Relaxed structures: Fm-3m KCl(100) on Fm-3m Na2Te(111)

6 cells of KCl(100) on 5 of Na2Te(111), with [01-1] along [1-21]; the film is strained by +0.2% and −3.5% in the plane and +0.6% along its normal. The learned potential PET-MAD placed the film on the substrate, for up to three pairs of terminations. DFT then relaxed up to 6 Å on each side of the interface, with the rest of the substrate held and the rest of the film rigid, and the same atoms of each slab alone.

The interface (36 Cl, 36 K, 50 Na and 25 Te atoms), relaxed in r2SCAN+rVV10:
147
Lattice="0 8.8469 0 -12.7694 -4.4234 0 0 0 50.4" pbc="T T F"
Na -10.213 -2.946 6.805
Na -12.767 1.477 6.805
Na -7.659 1.477 6.805
Na -2.552 1.477 6.805
Na -5.106 5.901 6.805
Te -12.765 -1.472 7.675
Te -7.657 -1.472 7.675
Te -10.211 2.951 7.675
Te -5.104 2.951 7.675
Te -2.55 7.375 7.675
Na -12.762 -4.418 8.775
Na -10.208 0.006 8.775
Na -5.101 0.006 8.775
Na -7.655 4.429 8.775
Na -2.547 4.429 8.775
Na -7.666 -1.478 10.838
Na -10.22 2.946 10.838
Na -5.112 2.945 10.838
Na -0.004 2.945 10.838
Na -2.558 7.369 10.838
Te -10.216 0 11.886
Te -5.108 0 11.886
Te 0 0 11.886
Te -7.662 4.424 11.886
Te -2.554 4.423 11.886
Na -10.216 -2.949 12.929
Na -7.662 1.474 12.929
Na -2.554 1.474 12.929
Na -5.108 5.898 12.929
Na 0 5.898 12.929
Na -10.216 0 15.014
Na -5.108 0 15.014
Na 0 0 15.014
Na -7.662 4.424 15.014
Na -2.554 4.423 15.014
Te -10.216 -2.949 16.057
Te -7.662 1.474 16.057
Te -2.554 1.474 16.057
Te -5.108 5.898 16.057
Te 0 5.898 16.057
Na -7.662 -1.474 17.099
Na -10.216 2.949 17.099
Na -5.108 2.949 17.099
Na 0 2.949 17.099
Na -2.554 7.372 17.099
Na -10.216 -2.949 19.184
Na -7.662 1.474 19.184
Na -2.554 1.474 19.184
Na -5.108 5.898 19.184
Na 0 5.898 19.184
Te -7.662 -1.474 20.227
Te -10.216 2.949 20.227
Te -5.108 2.949 20.227
Te 0 2.949 20.227
Te -2.554 7.372 20.227
Na -12.767 -4.421 21.312
Na -10.231 0 21.265
Na -5.123 -0.007 21.267
Na -7.653 4.423 21.269
Na -2.551 4.423 21.258
Na -7.681 -1.478 23.319
Na -5.115 2.938 23.322
Na -10.231 2.981 23.331
Na -2.561 7.399 23.331
Na -0.01 2.911 23.369
Te -10.263 0.003 24.367
Te -5.199 -0.008 24.373
Te -7.6 4.423 24.372
Te -2.534 4.42 24.364
Te -0.01 0.002 24.477
Na -10.057 -2.864 25.328
Na -7.813 1.536 25.276
Na -2.746 1.561 25.336
Na -4.99 5.942 25.272
Na -0.021 5.917 25.28
K -6.389 -0.449 27.848
Cl -8.679 -2.649 27.897
K -10.682 -0.39 27.937
Cl -8.506 1.768 27.934
Cl -4.191 1.779 27.901
K -6.476 3.988 27.887
K -2.177 4.022 27.941
Cl -4.349 6.186 27.945
K -2.095 -0.481 27.967
K -10.777 3.943 27.954
Cl -0.05 6.153 28
Cl -0.048 1.842 28.056
K -8.58 -2.656 31.045
Cl -6.432 -0.448 31.001
K -4.303 1.765 31.048
Cl -10.7 3.961 31.046
Cl -6.444 3.981 31.02
Cl -2.173 -0.455 31.054
Cl -10.677 -0.427 31.065
K -8.548 1.766 31.082
K -0.045 1.782 31.108
Cl -2.196 3.99 31.07
K -4.317 6.19 31.087
K -0.054 6.174 31.117
Cl -8.566 -2.667 34.192
K -10.694 -0.455 34.192
K -6.438 -0.455 34.192
K -2.181 -0.455 34.192
Cl -8.566 1.757 34.192
Cl -4.309 1.757 34.192
Cl -0.053 1.757 34.192
K -10.694 3.968 34.192
K -6.438 3.968 34.192
K -2.181 3.968 34.192
Cl -4.309 6.18 34.192
Cl -0.053 6.18 34.192
K -8.566 -2.667 37.33
Cl -10.694 -0.455 37.33
Cl -6.438 -0.455 37.33
Cl -2.181 -0.455 37.33
K -8.566 1.757 37.33
K -4.309 1.757 37.33
K -0.053 1.757 37.33
Cl -10.694 3.968 37.33
Cl -6.438 3.968 37.33
Cl -2.181 3.968 37.33
K -4.309 6.18 37.33
K -0.053 6.18 37.33
Cl -8.562 -2.663 40.464
K -10.688 -0.45 40.464
K -6.431 -0.45 40.464
K -2.175 -0.45 40.464
Cl -8.562 1.761 40.464
Cl -4.306 1.761 40.464
Cl -0.049 1.761 40.464
K -10.688 3.973 40.464
K -6.431 3.973 40.464
K -2.175 3.973 40.464
Cl -4.306 6.184 40.464
Cl -0.049 6.184 40.464
K -8.566 -2.666 43.571
Cl -10.695 -0.454 43.594
Cl -6.439 -0.454 43.594
Cl -2.182 -0.454 43.594
K -8.566 1.758 43.571
K -4.309 1.758 43.571
K -0.053 1.758 43.571
Cl -10.695 3.97 43.594
Cl -6.439 3.97 43.594
Cl -2.182 3.97 43.594
K -4.309 6.181 43.571
K -0.053 6.181 43.571

The strained slab of Fm-3m KCl(100) alone (36 Cl and 36 K atoms), relaxed in r2SCAN+rVV10:
72
Lattice="0 8.8469 0 -12.7694 -4.4234 0 0 0 28.8" pbc="T T F"
Cl -8.579 -2.671 6.578
K -10.701 -0.458 6.604
K -6.447 -0.46 6.597
K -2.189 -0.456 6.598
Cl -8.576 1.752 6.578
Cl -4.321 1.753 6.565
Cl -0.062 1.753 6.569
K -10.705 3.964 6.602
K -6.445 3.962 6.6
K -2.196 3.964 6.591
Cl -4.321 6.178 6.572
Cl -0.064 6.173 6.588
K -8.58 -2.671 9.698
Cl -10.707 -0.461 9.706
Cl -6.453 -0.459 9.702
Cl -2.195 -0.458 9.701
K -4.325 1.748 9.692
K -8.579 1.753 9.706
K -0.061 1.751 9.694
Cl -10.708 3.963 9.704
Cl -6.451 3.964 9.703
Cl -2.199 3.959 9.697
K -4.321 6.178 9.697
K -0.067 6.17 9.712
Cl -8.566 -2.667 12.832
K -10.694 -0.455 12.832
K -6.438 -0.455 12.832
K -2.181 -0.455 12.832
Cl -8.566 1.757 12.832
Cl -4.309 1.757 12.832
Cl -0.053 1.757 12.832
K -10.694 3.968 12.832
K -6.438 3.968 12.832
K -2.181 3.968 12.832
Cl -4.309 6.18 12.832
Cl -0.053 6.18 12.832
K -8.566 -2.667 15.971
Cl -10.694 -0.455 15.971
Cl -6.438 -0.455 15.971
Cl -2.181 -0.455 15.971
K -8.566 1.757 15.971
K -4.309 1.757 15.971
K -0.053 1.757 15.971
Cl -10.694 3.968 15.971
Cl -6.438 3.968 15.971
Cl -2.181 3.968 15.971
K -4.309 6.18 15.971
K -0.053 6.18 15.971
Cl -8.562 -2.663 19.105
K -10.688 -0.45 19.105
K -6.431 -0.45 19.105
K -2.175 -0.45 19.105
Cl -8.562 1.761 19.105
Cl -4.306 1.761 19.105
Cl -0.049 1.761 19.105
K -10.688 3.973 19.105
K -6.431 3.973 19.105
K -2.175 3.973 19.105
Cl -4.306 6.184 19.105
Cl -0.049 6.184 19.105
K -8.566 -2.666 22.212
Cl -10.695 -0.454 22.235
Cl -6.439 -0.454 22.235
Cl -2.182 -0.454 22.235
K -8.566 1.758 22.212
K -4.309 1.758 22.212
K -0.053 1.758 22.212
Cl -10.695 3.97 22.235
Cl -6.439 3.97 22.235
Cl -2.182 3.97 22.235
K -4.309 6.181 22.212
K -0.053 6.181 22.212
